Relaxed structures: GaAs0.6875P0.3125/Al0.1875Ga0.8125As0.25P0.75 on GaAs(001)

Each layer is strained to the substrate's lattice, and an alloy is one quasirandom cell.

Bulk Al0.1875Ga0.8125As0.25P0.75, strained in its (001) plane (3 Al, 4 As, 13 Ga and 12 P atoms), relaxed in r2SCAN+rVV10:
32
Lattice="7.9917 0 0 0 7.9917 0 0 0 10.6931" pbc="T T T"
Ga 3.999 4.05 0.692
Ga 7.988 4.042 0.699
Ga 4.041 7.939 0.658
Al 7.943 7.945 0.67
P 2.006 4.02 2.013
P 5.985 4.016 2.019
As 2.005 7.974 2.012
P 5.985 7.971 2.023
Ga 2.044 2.047 3.343
Ga 5.949 2.004 3.313
Ga 2.004 5.951 3.396
Al 5.988 5.988 3.365
P 4.001 2.007 4.692
As 7.987 2.004 4.693
P 4 5.984 4.69
P 7.987 5.987 4.686
Ga 4.001 4.005 6.017
Ga 7.988 4.047 6.046
Al 0.003 7.939 6.04
Ga 3.993 7.982 6.003
P 2.005 4.015 7.342
P 5.987 4.014 7.337
P 2.007 7.971 7.339
P 5.986 7.97 7.335
Ga 1.998 1.999 8.618
Ga 5.994 2.005 8.608
Ga 2.008 5.992 8.698
Ga 5.984 5.983 8.683
As 4.002 2.006 10.016
As 7.986 2.004 10.018
P 4.005 5.986 10.013
P 7.983 5.988 10.013

A superlattice of the two layers (5 Al, 24 As, 43 Ga and 24 P atoms), relaxed in r2SCAN:
96
Lattice="7.9917 0 0 0 7.9917 0 0 0 32.6042" pbc="T T T"
Ga 4.008 3.994 0.647
Ga 4.035 0.002 0.671
Ga 7.979 4.038 0.678
Ga 7.951 7.95 0.705
P 5.986 7.987 2.047
As 2.004 3.998 2.052
As 5.987 3.999 2.072
As 2.004 7.989 2.067
Ga 5.994 1.946 3.415
Ga 5.987 6.044 3.419
Ga 1.996 2.006 3.464
Ga 2.004 5.986 3.467
As 4.011 1.998 4.85
As 4.011 5.993 4.846
As 7.976 5.994 4.848
As 7.975 1.997 4.852
Ga 3.998 7.984 6.239
Ga 7.99 0 6.252
Ga 4.05 4.003 6.263
Ga 7.936 3.997 6.273
As 2.005 4.003 7.634
P 5.985 4.005 7.639
As 2.006 7.985 7.641
As 5.986 7.985 7.643
Ga 2.046 1.995 9.028
Ga 5.95 2.045 8.982
Ga 5.99 5.949 9.019
Ga 2.001 5.997 9.06
P 4.012 2 10.358
As 7.979 1.999 10.355
P 4.009 5.992 10.357
P 7.978 5.993 10.354
Ga 0.002 4.042 11.695
Ga 3.996 3.999 11.663
Ga 7.938 7.946 11.717
Ga 4.05 7.989 11.686
As 2.006 4.003 13.085
As 5.987 4.001 13.069
As 2.004 7.985 13.063
P 5.987 7.983 13.077
Ga 5.995 1.96 14.428
Ga 5.988 6.028 14.434
Ga 1.997 1.991 14.477
Ga 2.003 6 14.484
As 4.012 1.996 15.86
As 7.976 1.993 15.865
As 4.013 5.995 15.865
As 7.974 5.998 15.87
Al 7.941 0.003 17.275
Ga 4.009 4 17.276
Ga 7.979 3.993 17.284
Ga 4.043 7.987 17.26
P 2.007 3.999 18.59
P 5.985 3.998 18.613
As 2.005 7.991 18.608
P 5.984 7.989 18.625
Ga 2.046 2.049 19.948
Ga 5.949 2.005 19.923
Al 5.988 5.987 19.941
Ga 2.004 5.946 19.964
P 4.002 2.009 21.292
As 7.989 2.004 21.291
P 4 5.983 21.265
P 7.988 5.985 21.261
Ga 4 4.01 22.603
Ga 7.988 4.051 22.629
Al 0.004 7.934 22.622
Ga 3.993 7.977 22.589
P 2.004 4.017 23.922
P 5.988 4.019 23.918
P 2.005 7.97 23.919
P 5.987 7.968 23.916
Ga 1.998 1.999 25.196
Ga 5.994 2.007 25.185
Ga 2.006 5.992 25.273
Ga 5.985 5.984 25.265
As 4.001 2.008 26.59
As 7.987 2.005 26.594
P 4.002 5.985 26.586
P 7.986 5.986 26.588
Ga 4.04 7.937 27.919
Al 7.944 7.944 27.93
Ga 0 4.044 27.968
Ga 3.995 4.052 27.96
P 2.006 4.024 29.291
P 5.986 4.02 29.278
As 2.003 7.971 29.27
P 5.985 7.967 29.276
Ga 2.046 2.035 30.601
Ga 5.95 2.001 30.553
Al 5.987 5.991 30.621
Ga 2.003 5.964 30.669
P 4.013 1.999 31.935
As 7.978 1.997 31.933
P 4.009 5.993 31.956
P 7.976 5.996 31.95
